Relaxed point defects in TiO2 (P42/mnm)

Each is one defect in a periodic cell, named by the atoms that it adds and removes. Nearby atoms may have rearranged, and its site needn't be the most stable one. Unless it was free, the lattice is the bulk crystal's, which may come from another functional.

Ti in place of one O atom (O51Ti27, charge +2), loosely relaxed in r2SCAN:
78
Lattice="9.1936 0 -2.9536 0 4.5968 -8.8609 4.5968 9.1936 0" pbc="T T T"
O 8.443 5.609 -10.475
O 9.999 8.114 -10.45
O 10.059 12.834 -10.35
Ti 6.784 6.893 -10.334
O 8.324 10.135 -10.272
Ti 11.457 11.43 -10.298
Ti 4.646 4.535 -8.873
Ti 9.246 4.702 -8.85
O 5.997 5.955 -8.859
O 10.628 5.998 -8.852
O 7.772 7.778 -8.889
Ti 9.229 9.077 -8.872
Ti 4.658 9.238 -8.853
O 10.635 10.517 -8.864
O 6 10.599 -8.877
O 7.793 12.392 -8.858
O 12.356 12.436 -8.902
O 3.211 7.791 -8.84
Ti 4.647 13.427 -8.815
O 5.497 3.679 -7.383
O 3.679 5.466 -7.413
O 8.302 5.494 -7.381
Ti 6.899 6.879 -7.385
O 10.068 8.248 -7.374
O 5.482 8.285 -7.388
O 8.306 10.048 -7.436
O 3.725 10.116 -7.387
O 12.942 10.158 -7.365
Ti 6.992 11.453 -7.381
Ti 11.56 11.538 -7.422
Ti 2.497 6.922 -7.304
Ti 11.506 6.916 -7.318
O 5.534 12.828 -7.319
O 3.223 3.177 -5.917
O 7.759 3.208 -5.901
Ti 9.196 4.523 -5.917
Ti 4.58 4.581 -5.916
O 10.623 5.943 -5.91
O 5.982 5.997 -5.924
O 7.747 7.818 -5.925
O 3.183 7.89 -5.853
Ti 4.62 9.227 -5.92
Ti 9.149 9.184 -5.912
O 6.037 10.56 -5.917
O 10.582 10.565 -5.948
Ti 6.7 2.265 -4.491
O 0.878 3.683 -4.476
O 3.727 5.553 -4.462
O 8.291 5.555 -4.522
Ti 6.838 6.916 -4.46
O 10.05 8.253 -4.461
Ti 2.263 2.281 -4.444
O 10.016 3.565 -4.371
O 5.453 3.694 -4.438
Ti 11.471 6.882 -4.442
O 5.485 8.316 -4.396
O 8.311 10.098 -4.428
O 8.401 1.055 -4.345
O 6.011 1.336 -2.962
Ti 9.259 2.261 -3.037
O 3.173 3.297 -3.042
Ti 4.579 4.693 -2.954
Ti 9.071 4.814 -2.984
O 6.023 5.976 -2.954
O 10.594 5.966 -2.96
O 7.806 7.767 -2.974
O 12.303 7.802 -2.962
Ti 9.189 9.127 -2.989
Ti 4.638 9.279 -2.959
O 1.45 1.408 -2.93
O 7.637 3.329 -2.947
O 3.182 7.846 -2.92
O 3.723 0.884 -1.478
Ti 2.576 2.363 -1.537
O 5.415 3.66 -1.491
O 3.708 5.525 -1.465
Ti 6.931 6.903 -1.482
O 5.548 8.298 -1.518

Ti in place of one O atom (O51Ti27, charge +4), loosely relaxed in r2SCAN:
78
Lattice="9.1936 0 -2.9536 0 4.5968 -8.8609 4.5968 9.1936 0" pbc="T T T"
O 8.576 5.576 -10.542
O 9.998 8.132 -10.465
O 10.063 12.846 -10.35
Ti 6.647 6.955 -10.292
O 8.323 10.12 -10.269
Ti 11.415 11.435 -10.245
Ti 4.601 4.534 -8.882
O 6.007 5.951 -8.871
O 10.65 6 -8.864
O 7.779 7.748 -8.908
O 3.211 7.802 -8.858
Ti 9.218 9.057 -8.87
O 5.979 10.622 -8.875
O 7.797 12.387 -8.865
O 12.351 12.415 -8.898
Ti 9.316 4.693 -8.846
Ti 4.61 9.282 -8.82
O 10.622 10.509 -8.835
Ti 4.585 13.252 -8.85
O 5.495 3.689 -7.384
O 3.673 5.487 -7.424
O 8.316 5.474 -7.387
Ti 6.93 6.876 -7.377
O 10.058 8.238 -7.373
O 5.488 8.29 -7.397
O 8.308 10.039 -7.432
O 3.713 10.11 -7.371
O 12.953 10.151 -7.357
Ti 6.995 11.436 -7.39
Ti 11.573 11.524 -7.411
Ti 11.524 6.949 -7.336
Ti 2.502 6.981 -7.316
O 5.532 12.811 -7.334
Ti 4.577 4.598 -5.964
O 3.217 3.191 -5.927
O 7.771 3.179 -5.869
Ti 9.18 4.505 -5.929
O 10.624 5.93 -5.927
O 5.992 5.996 -5.928
O 7.755 7.815 -5.925
O 12.361 7.848 -5.863
O 3.184 7.905 -5.854
Ti 4.667 9.227 -5.922
Ti 9.153 9.186 -5.917
O 10.602 10.55 -5.926
O 6.051 10.561 -5.911
Ti 2.308 2.292 -4.458
Ti 6.635 2.328 -4.492
O 0.882 3.675 -4.469
O 3.735 5.573 -4.469
O 8.309 5.558 -4.53
Ti 6.835 6.911 -4.466
Ti 11.404 6.871 -4.5
O 5.429 3.697 -4.436
O 5.491 8.307 -4.394
O 10.052 8.256 -4.443
O 8.327 10.111 -4.428
O 9.99 3.564 -4.322
O 8.545 0.986 -4.248
O 6.037 1.357 -2.955
Ti 9.18 2.222 -2.974
O 3.159 3.318 -3.027
O 7.698 3.357 -2.963
Ti 4.532 4.756 -2.967
Ti 9.096 4.89 -2.991
O 6.036 5.965 -2.963
O 10.592 5.97 -2.955
O 7.811 7.769 -2.971
Ti 9.178 9.146 -2.979
Ti 4.671 9.292 -2.977
O 1.462 1.408 -2.944
O 12.293 7.727 -2.948
O 3.708 0.904 -1.476
Ti 2.522 2.388 -1.547
O 5.414 3.688 -1.494
O 3.694 5.531 -1.465
Ti 6.944 6.885 -1.499
O 5.533 8.244 -1.524

Ti in place of one O atom (O51Ti27, charge +6), loosely relaxed in r2SCAN:
78
Lattice="9.1936 0 -2.9536 0 4.5968 -8.8609 4.5968 9.1936 0" pbc="T T T"
O 8.232 5.492 -10.435
Ti 6.801 6.92 -10.405
O 10.006 8.336 -10.404
O 8.196 10.087 -10.372
O 10.067 12.907 -10.358
Ti 11.273 11.454 -10.322
O 3.267 7.656 -8.976
Ti 4.676 9.222 -9.001
O 12.406 12.288 -8.953
Ti 4.531 4.662 -8.902
Ti 8.8 4.659 -8.851
O 5.94 6.024 -8.9
O 7.782 7.767 -8.906
Ti 9.024 9.216 -8.91
O 10.52 10.563 -8.862
O 5.884 10.671 -8.903
O 7.813 12.361 -8.899
O 10.422 6.196 -8.79
O 5.597 3.703 -7.514
Ti 6.944 11.39 -7.525
O 1.086 3.957 -7.368
Ti 6.842 6.975 -7.444
Ti 2.563 8.005 -7.352
O 5.501 8.345 -7.425
O 10.105 8.388 -7.416
O 3.402 9.723 -7.414
O 8.227 10.059 -7.407
O 12.91 10.068 -7.389
Ti 11.522 11.366 -7.406
O 3.654 5.403 -7.325
O 8.176 5.452 -7.339
Ti 11.417 7.089 -7.314
Ti 2.34 4.825 -6.156
O 3.275 3.134 -5.971
O 7.841 3.148 -5.954
Ti 5.023 4.488 -5.976
Ti 9.268 4.515 -5.984
O 7.81 7.805 -5.97
O 5.905 10.693 -6.011
O 10.58 6.007 -5.929
O 5.977 6.067 -5.927
Ti 9.227 9.175 -5.893
O 10.576 10.625 -5.919
Ti 4.754 9.19 -5.835
O 3.385 7.762 -5.73
O 0.991 3.853 -4.643
O 3.562 5.372 -4.633
Ti 2.279 2.173 -4.53
Ti 6.967 2.264 -4.464
O 8.274 5.477 -4.536
Ti 6.996 6.927 -4.495
O 8.245 10.067 -4.474
O 8.347 0.895 -4.36
O 5.582 3.731 -4.399
O 10.096 3.678 -4.432
Ti 11.422 6.798 -4.443
O 10.104 8.316 -4.45
O 5.61 8.393 -4.404
O 3.21 3.221 -3.091
Ti 9.043 4.618 -3.055
Ti 4.578 4.757 -3.084
O 5.96 1.408 -2.997
O 1.364 1.5 -3
O 7.771 3.195 -2.977
O 10.488 6.011 -2.99
O 5.923 6.089 -3.017
O 7.836 7.772 -2.992
Ti 9.214 9.23 -2.978
O 12.422 7.637 -2.908
O 3.236 7.788 -2.903
Ti 13.606 8.979 -2.936
Ti 4.613 9.195 -2.921
Ti 2.42 2.442 -1.712
O 5.478 3.744 -1.572
Ti 6.901 6.991 -1.575
O 3.611 0.876 -1.515
O 3.634 5.446 -1.521
O 5.565 8.414 -1.436

Ti in place of one O atom (O51Ti27, charge +3, atomic moments summing to 0.8 μB), loosely relaxed in r2SCAN:
78
Lattice="9.1936 0 -2.9536 0 4.5968 -8.8609 4.5968 9.1936 0" pbc="T T T"
O 8.474 5.601 -10.489
O 10.001 8.12 -10.459
O 10.061 12.84 -10.352
Ti 6.715 6.926 -10.312
O 8.318 10.125 -10.273
Ti 11.441 11.437 -10.277
Ti 4.628 4.535 -8.877
Ti 9.281 4.706 -8.856
O 6.006 5.955 -8.868
O 10.641 5.999 -8.863
O 3.215 7.796 -8.85
O 7.776 7.768 -8.894
Ti 9.224 9.067 -8.871
O 10.627 10.516 -8.855
O 5.99 10.612 -8.875
O 7.799 12.39 -8.861
O 12.354 12.423 -8.902
Ti 4.633 9.265 -8.833
Ti 4.606 13.363 -8.828
O 5.499 3.684 -7.384
O 3.683 5.477 -7.417
O 8.31 5.487 -7.385
Ti 6.922 6.878 -7.375
O 10.064 8.243 -7.374
O 5.485 8.289 -7.394
O 8.306 10.045 -7.433
O 3.718 10.11 -7.379
O 12.945 10.155 -7.364
Ti 6.994 11.45 -7.386
Ti 11.565 11.534 -7.422
Ti 11.514 6.931 -7.328
Ti 2.513 6.956 -7.306
O 5.533 12.827 -7.328
O 3.221 3.185 -5.922
O 7.766 3.196 -5.89
Ti 9.19 4.508 -5.922
Ti 4.581 4.586 -5.935
O 10.623 5.937 -5.916
O 5.988 5.997 -5.925
O 7.753 7.816 -5.923
Ti 4.649 9.227 -5.919
Ti 9.155 9.191 -5.914
O 6.042 10.564 -5.915
O 10.591 10.56 -5.938
O 3.188 7.897 -5.847
Ti 6.683 2.287 -4.486
O 0.88 3.683 -4.472
O 8.298 5.549 -4.518
O 3.734 5.556 -4.463
Ti 6.836 6.915 -4.463
Ti 11.443 6.87 -4.467
O 10.051 8.254 -4.454
Ti 2.281 2.286 -4.449
O 5.451 3.692 -4.44
O 5.488 8.314 -4.392
O 8.315 10.102 -4.43
O 8.429 1.023 -4.319
O 10 3.563 -4.345
O 6.011 1.351 -2.957
Ti 9.243 2.217 -3.013
O 3.17 3.305 -3.039
O 7.668 3.323 -2.955
Ti 4.566 4.716 -2.964
Ti 9.079 4.846 -2.981
O 6.027 5.975 -2.956
O 10.588 5.961 -2.959
O 7.806 7.768 -2.972
O 12.292 7.77 -2.958
Ti 9.184 9.131 -2.988
Ti 4.64 9.287 -2.966
O 1.452 1.411 -2.934
O 3.176 7.842 -2.917
O 3.717 0.889 -1.477
Ti 2.559 2.37 -1.546
O 5.423 3.672 -1.489
O 3.701 5.522 -1.47
Ti 6.928 6.903 -1.488
O 5.54 8.283 -1.515

Ti in place of one O atom (O51Ti27, charge +5, atomic moments summing to 0.7 μB), loosely relaxed in r2SCAN:
78
Lattice="9.1936 0 -2.9536 0 4.5968 -8.8609 4.5968 9.1936 0" pbc="T T T"
O 8.585 5.579 -10.544
O 9.998 8.104 -10.477
Ti 6.629 6.949 -10.286
O 8.323 10.104 -10.28
O 10.065 12.852 -10.35
Ti 11.428 11.449 -10.226
Ti 4.613 4.532 -8.88
Ti 9.321 4.688 -8.85
O 6.008 5.944 -8.863
O 10.653 6.011 -8.872
O 7.771 7.745 -8.908
O 3.165 7.788 -8.86
Ti 9.198 9.058 -8.859
O 5.974 10.62 -8.877
O 7.805 12.38 -8.872
O 12.356 12.414 -8.889
Ti 4.575 13.263 -8.85
Ti 4.602 9.287 -8.823
O 10.618 10.507 -8.838
O 5.489 3.691 -7.381
O 3.663 5.496 -7.427
O 8.317 5.468 -7.385
Ti 6.927 6.873 -7.377
O 10.055 8.234 -7.379
O 5.476 8.284 -7.398
O 8.304 10.033 -7.437
O 3.707 10.101 -7.367
O 12.956 10.148 -7.359
Ti 7.003 11.448 -7.408
Ti 11.562 11.506 -7.407
Ti 11.493 6.919 -7.312
Ti 2.536 7.02 -7.262
O 5.54 12.824 -7.341
Ti 4.575 4.607 -5.965
O 3.216 3.189 -5.931
O 7.766 3.17 -5.869
Ti 9.152 4.492 -5.942
O 10.621 5.926 -5.91
O 5.988 5.998 -5.924
O 7.759 7.807 -5.926
Ti 4.684 9.236 -5.928
Ti 9.153 9.179 -5.913
O 10.597 10.543 -5.933
O 6.05 10.566 -5.924
O 3.207 7.89 -5.827
Ti 2.306 2.28 -4.487
Ti 6.615 2.323 -4.493
O 0.89 3.68 -4.467
O 8.312 5.541 -4.523
O 3.723 5.564 -4.462
Ti 6.839 6.92 -4.472
Ti 11.422 6.89 -4.502
O 5.43 3.702 -4.44
O 5.507 8.318 -4.392
O 10.053 8.259 -4.442
O 8.318 10.104 -4.432
O 9.988 3.534 -4.306
O 8.555 0.99 -4.245
O 6.03 1.355 -2.955
Ti 9.157 2.249 -2.974
O 3.191 3.303 -3.044
O 7.689 3.33 -2.96
Ti 4.555 4.776 -2.971
Ti 9.131 4.936 -2.989
O 6.038 5.969 -2.963
O 10.609 5.972 -2.952
O 7.821 7.755 -2.97
Ti 9.174 9.141 -2.976
Ti 4.674 9.296 -2.98
O 1.465 1.429 -2.939
O 12.293 7.73 -2.943
O 3.169 7.848 -2.912
Ti 2.552 2.417 -1.607
O 3.699 0.91 -1.473
O 5.397 3.68 -1.487
O 3.691 5.528 -1.468
Ti 6.935 6.892 -1.499
O 5.544 8.259 -1.519
